Relaxed structures from a DFT study of a single Pd adatom on Pt(110)

They can include metastable forms and reference structures, such as a clean host or a free molecule. Learned potentials proposed many of the starting structures, and made any amorphous part.

A clean slab (Pt84, net moment 17.2 μB), relaxed in r2SCAN+rVV10 with the first 36 atoms held:
84
Lattice="11.1036 0 0 0 11.7771 0 0 0 23.8" pbc="T T F"
Pt 0 0 2
Pt 2.776 0 2
Pt 5.552 0 2
Pt 8.328 0 2
Pt 0 3.926 2
Pt 2.776 3.926 2
Pt 5.552 3.926 2
Pt 8.328 3.926 2
Pt 0 7.851 2
Pt 2.776 7.851 2
Pt 5.552 7.851 2
Pt 8.328 7.851 2
Pt 1.388 1.963 3.388
Pt 4.164 1.963 3.388
Pt 6.94 1.963 3.388
Pt 9.716 1.963 3.388
Pt 1.388 5.889 3.388
Pt 4.164 5.889 3.388
Pt 6.94 5.889 3.388
Pt 9.716 5.889 3.388
Pt 1.388 9.814 3.388
Pt 4.164 9.814 3.388
Pt 6.94 9.814 3.388
Pt 9.716 9.814 3.388
Pt 0 0 4.776
Pt 2.776 0 4.776
Pt 5.552 0 4.776
Pt 8.328 0 4.776
Pt 0 3.926 4.776
Pt 2.776 3.926 4.776
Pt 5.552 3.926 4.776
Pt 8.328 3.926 4.776
Pt 0 7.851 4.776
Pt 2.776 7.851 4.776
Pt 5.552 7.851 4.776
Pt 8.328 7.851 4.776
Pt 1.388 1.963 6.176
Pt 4.164 1.963 6.176
Pt 6.94 1.963 6.176
Pt 9.716 1.963 6.176
Pt 1.388 5.889 6.176
Pt 4.164 5.889 6.176
Pt 6.94 5.889 6.176
Pt 9.716 5.889 6.176
Pt 1.388 9.814 6.176
Pt 4.164 9.814 6.176
Pt 6.94 9.814 6.176
Pt 9.716 9.814 6.176
Pt 0 0 7.522
Pt 2.776 0 7.522
Pt 5.552 0 7.522
Pt 8.328 0 7.522
Pt 0 3.926 7.522
Pt 2.776 3.926 7.522
Pt 5.552 3.926 7.522
Pt 8.328 3.926 7.522
Pt 0 7.851 7.522
Pt 2.776 7.851 7.522
Pt 5.552 7.851 7.522
Pt 8.328 7.851 7.522
Pt 1.388 1.963 9.039
Pt 4.164 1.963 9.039
Pt 6.94 1.963 9.039
Pt 9.716 1.963 9.039
Pt 1.388 5.889 9.039
Pt 4.164 5.889 9.039
Pt 6.94 5.889 9.039
Pt 9.716 5.889 9.039
Pt 1.388 9.814 9.039
Pt 4.164 9.814 9.039
Pt 6.94 9.814 9.039
Pt 9.716 9.814 9.039
Pt 0 0 10.193
Pt 2.776 0 10.193
Pt 5.552 0 10.193
Pt 8.328 0 10.193
Pt 0 3.926 10.193
Pt 2.776 3.926 10.193
Pt 5.552 3.926 10.193
Pt 8.328 3.926 10.193
Pt 0 7.851 10.193
Pt 2.776 7.851 10.193
Pt 5.552 7.851 10.193
Pt 8.328 7.851 10.193

A clean slab (Pt84), relaxed in PBEsol with the first 36 atoms held:
84
Lattice="11.0829 0 0 0 11.7552 0 0 0 23.7557" pbc="T T F"
Pt 0 0 1.996
Pt 2.771 0 1.996
Pt 5.542 0 1.996
Pt 8.312 0 1.996
Pt 0 3.918 1.996
Pt 2.771 3.918 1.996
Pt 5.542 3.918 1.996
Pt 8.312 3.918 1.996
Pt 0 7.837 1.996
Pt 2.771 7.837 1.996
Pt 5.542 7.837 1.996
Pt 8.312 7.837 1.996
Pt 1.385 1.959 3.382
Pt 4.156 1.959 3.382
Pt 6.927 1.959 3.382
Pt 9.698 1.959 3.382
Pt 1.385 5.878 3.382
Pt 4.156 5.878 3.382
Pt 6.927 5.878 3.382
Pt 9.698 5.878 3.382
Pt 1.385 9.796 3.382
Pt 4.156 9.796 3.382
Pt 6.927 9.796 3.382
Pt 9.698 9.796 3.382
Pt 0 0 4.767
Pt 2.771 0 4.767
Pt 5.542 0 4.767
Pt 8.312 0 4.767
Pt 0 3.918 4.767
Pt 2.771 3.918 4.767
Pt 5.542 3.918 4.767
Pt 8.312 3.918 4.767
Pt 0 7.837 4.767
Pt 2.771 7.837 4.767
Pt 5.542 7.837 4.767
Pt 8.312 7.837 4.767
Pt 1.385 1.959 6.162
Pt 4.156 1.959 6.162
Pt 6.927 1.959 6.162
Pt 9.698 1.959 6.162
Pt 1.385 5.878 6.162
Pt 4.156 5.878 6.162
Pt 6.927 5.878 6.162
Pt 9.698 5.878 6.162
Pt 1.385 9.796 6.162
Pt 4.156 9.796 6.162
Pt 6.927 9.796 6.162
Pt 9.698 9.796 6.162
Pt 0 0 7.504
Pt 2.771 0 7.504
Pt 5.542 0 7.504
Pt 8.312 0 7.504
Pt 0 3.918 7.504
Pt 2.771 3.918 7.504
Pt 5.542 3.918 7.504
Pt 8.312 3.918 7.504
Pt 0 7.837 7.504
Pt 2.771 7.837 7.504
Pt 5.542 7.837 7.504
Pt 8.312 7.837 7.504
Pt 1.385 1.959 9.013
Pt 4.156 1.959 9.013
Pt 6.927 1.959 9.013
Pt 9.698 1.959 9.013
Pt 1.385 5.878 9.013
Pt 4.156 5.878 9.013
Pt 6.927 5.878 9.013
Pt 9.698 5.878 9.013
Pt 1.385 9.796 9.013
Pt 4.156 9.796 9.013
Pt 6.927 9.796 9.013
Pt 9.698 9.796 9.013
Pt 0 0 10.169
Pt 2.771 0 10.169
Pt 5.542 0 10.169
Pt 8.312 0 10.169
Pt 0 3.918 10.169
Pt 2.771 3.918 10.169
Pt 5.542 3.918 10.169
Pt 8.312 3.918 10.169
Pt 0 7.837 10.169
Pt 2.771 7.837 10.169
Pt 5.542 7.837 10.169
Pt 8.312 7.837 10.169

A clean slab (Pt84), relaxed in RPBE with the first 36 atoms held:
84
Lattice="11.2939 0 0 0 11.979 0 0 0 24.2079" pbc="T T F"
Pt 0 0 2.034
Pt 2.824 0 2.034
Pt 5.647 0 2.034
Pt 8.47 0 2.034
Pt 0 3.993 2.034
Pt 2.824 3.993 2.034
Pt 5.647 3.993 2.034
Pt 8.47 3.993 2.034
Pt 0 7.986 2.034
Pt 2.824 7.986 2.034
Pt 5.647 7.986 2.034
Pt 8.47 7.986 2.034
Pt 1.412 1.997 3.446
Pt 4.235 1.997 3.446
Pt 7.059 1.997 3.446
Pt 9.882 1.997 3.446
Pt 1.412 5.989 3.446
Pt 4.235 5.989 3.446
Pt 7.059 5.989 3.446
Pt 9.882 5.989 3.446
Pt 1.412 9.982 3.446
Pt 4.235 9.982 3.446
Pt 7.059 9.982 3.446
Pt 9.882 9.982 3.446
Pt 0 0 4.858
Pt 2.824 0 4.858
Pt 5.647 0 4.858
Pt 8.47 0 4.858
Pt 0 3.993 4.858
Pt 2.824 3.993 4.858
Pt 5.647 3.993 4.858
Pt 8.47 3.993 4.858
Pt 0 7.986 4.858
Pt 2.824 7.986 4.858
Pt 5.647 7.986 4.858
Pt 8.47 7.986 4.858
Pt 1.412 1.997 6.282
Pt 4.235 1.997 6.282
Pt 7.059 1.997 6.282
Pt 9.882 1.997 6.282
Pt 1.412 5.989 6.282
Pt 4.235 5.989 6.282
Pt 7.059 5.989 6.282
Pt 9.882 5.989 6.282
Pt 1.412 9.982 6.282
Pt 4.235 9.982 6.282
Pt 7.059 9.982 6.282
Pt 9.882 9.982 6.282
Pt 0 0 7.646
Pt 2.824 0 7.646
Pt 5.647 0 7.646
Pt 8.47 0 7.646
Pt 0 3.993 7.646
Pt 2.824 3.993 7.646
Pt 5.647 3.993 7.646
Pt 8.47 3.993 7.646
Pt 0 7.986 7.646
Pt 2.824 7.986 7.646
Pt 5.647 7.986 7.646
Pt 8.47 7.986 7.646
Pt 1.412 1.997 9.198
Pt 4.235 1.997 9.198
Pt 7.059 1.997 9.198
Pt 9.882 1.997 9.198
Pt 1.412 5.989 9.198
Pt 4.235 5.989 9.198
Pt 7.059 5.989 9.198
Pt 9.882 5.989 9.198
Pt 1.412 9.982 9.198
Pt 4.235 9.982 9.198
Pt 7.059 9.982 9.198
Pt 9.882 9.982 9.198
Pt 0 0 10.363
Pt 2.824 0 10.363
Pt 5.647 0 10.363
Pt 8.47 0 10.363
Pt 0 3.993 10.363
Pt 2.824 3.993 10.363
Pt 5.647 3.993 10.363
Pt 8.47 3.993 10.363
Pt 0 7.986 10.363
Pt 2.824 7.986 10.363
Pt 5.647 7.986 10.363
Pt 8.47 7.986 10.363
